Relaxed structures: CdSe/Cd0.25Mg0.75Se0.8125Te0.1875 on Zn0.125Cd0.875Se(001)

Each layer is strained to the substrate's lattice, and an alloy is one quasirandom cell.

Bulk Cd0.25Mg0.75Se0.8125Te0.1875, strained in its (001) plane (4 Cd, 12 Mg, 13 Se and 3 Te atoms), relaxed in r2SCAN+rVV10:
32
Lattice="8.5659 0 0 0 8.5659 0 0 0 12.1622" pbc="T T T"
Mg 4.172 4.287 0.591
Cd 0.078 4.28 0.678
Mg 4.28 8.559 0.742
Cd 0.019 8.558 0.78
Se 2.219 4.372 2.245
Te 6.355 4.297 2.265
Se 2.218 8.496 2.253
Se 6.363 8.503 2.274
Cd 2.246 2.145 3.693
Mg 6.284 2.003 3.771
Mg 2.17 6.451 3.81
Mg 6.397 6.508 3.925
Te 8.552 2.165 5.314
Se 0.038 6.422 5.278
Se 4.301 2.103 5.387
Se 4.244 6.461 5.357
Mg 4.172 4.285 6.768
Mg 0.119 4.424 6.88
Mg 4.282 8.562 6.882
Cd 0.004 8.489 6.963
Se 2.177 4.296 8.404
Te 6.398 4.3 8.39
Se 6.352 8.544 8.439
Se 2.221 8.556 8.413
Mg 2.165 2.12 9.847
Mg 2.173 6.448 9.857
Mg 6.401 2.049 9.967
Mg 6.395 6.513 10.008
Se 0.039 2.098 11.315
Se 0.043 6.459 11.307
Se 4.242 2.097 11.396
Se 4.238 6.467 11.396

A superlattice of the two layers (31 Cd, 17 Mg, 43 Se and 5 Te atoms), relaxed in r2SCAN:
96
Lattice="8.5659 0 0 0 8.5659 0 0 0 36.8249" pbc="T T T"
Cd 4.294 4.303 0.724
Cd 0.001 4.373 0.776
Cd 0.02 8.485 0.801
Cd 4.275 8.547 0.75
Se 2.163 4.303 2.301
Se 6.415 4.309 2.31
Se 2.163 8.545 2.338
Se 6.416 8.543 2.314
Cd 2.145 2.149 3.848
Cd 6.427 2.143 3.842
Cd 2.159 6.416 3.89
Cd 6.415 6.426 3.89
Se 0.001 2.144 5.399
Se 4.288 2.143 5.403
Se 0.004 6.422 5.421
Se 4.287 6.422 5.447
Cd 0.002 0.006 6.962
Cd 4.284 0.011 6.973
Cd 0.002 4.277 6.965
Cd 4.285 4.271 6.975
Se 2.14 0.002 8.52
Se 6.43 0.002 8.519
Se 2.14 4.279 8.52
Se 6.429 4.28 8.518
Cd 2.139 2.141 10.072
Cd 6.428 2.142 10.068
Cd 2.139 6.423 10.069
Cd 6.428 6.422 10.065
Se 4.285 2.145 11.613
Se 8.565 2.145 11.622
Se 4.285 6.419 11.614
Se 8.564 6.418 11.624
Cd 4.289 0 13.151
Cd 8.557 0.001 13.162
Cd 4.282 4.28 13.167
Cd 8.565 4.279 13.179
Se 2.145 0.003 14.687
Se 6.418 0.007 14.718
Se 2.146 4.274 14.728
Se 6.417 4.273 14.729
Cd 2.15 6.443 16.242
Cd 2.158 2.117 16.262
Cd 6.402 2.136 16.287
Cd 6.407 6.426 16.258
Se 0.01 2.113 17.805
Se 0.003 6.446 17.779
Se 4.271 6.45 17.82
Se 4.266 2.11 17.873
Mg 4.175 4.301 19.196
Cd 0.064 4.286 19.309
Mg 4.295 8.537 19.314
Cd 8.556 8.555 19.386
Se 2.225 4.373 20.841
Se 2.224 8.487 20.814
Te 6.337 4.306 20.883
Se 6.343 8.513 20.882
Cd 2.249 2.135 22.265
Mg 6.271 2.014 22.365
Mg 2.172 6.451 22.373
Mg 6.399 6.519 22.507
Se 0.044 6.424 23.842
Te 8.552 2.167 23.88
Se 4.241 6.462 23.921
Se 4.292 2.1 23.97
Mg 4.179 4.292 25.318
Mg 0.122 4.426 25.433
Mg 4.272 8.551 25.437
Cd 0.007 8.492 25.521
Se 2.182 4.297 26.945
Te 6.402 4.296 26.939
Se 6.344 8.547 26.981
Se 2.223 8.553 26.973
Mg 2.165 2.129 28.382
Mg 2.179 6.436 28.398
Mg 6.4 2.04 28.508
Mg 6.392 6.52 28.532
Se 0.039 2.098 29.834
Se 0.039 6.463 29.822
Se 4.239 2.1 29.929
Se 4.242 6.462 29.918
Cd 0.071 4.284 31.346
Mg 4.177 4.294 31.277
Mg 4.265 8.547 31.414
Cd 0.02 8.56 31.458
Te 6.357 4.308 32.935
Se 2.214 4.373 32.904
Se 2.216 8.486 32.94
Se 6.354 8.516 32.928
Mg 6.278 2.012 34.417
Cd 2.257 2.157 34.353
Mg 2.157 6.425 34.479
Mg 6.42 6.527 34.569
Se 0.028 6.442 35.935
Se 4.315 2.129 36.022
Te 8.543 2.132 35.954
Se 4.267 6.437 35.963
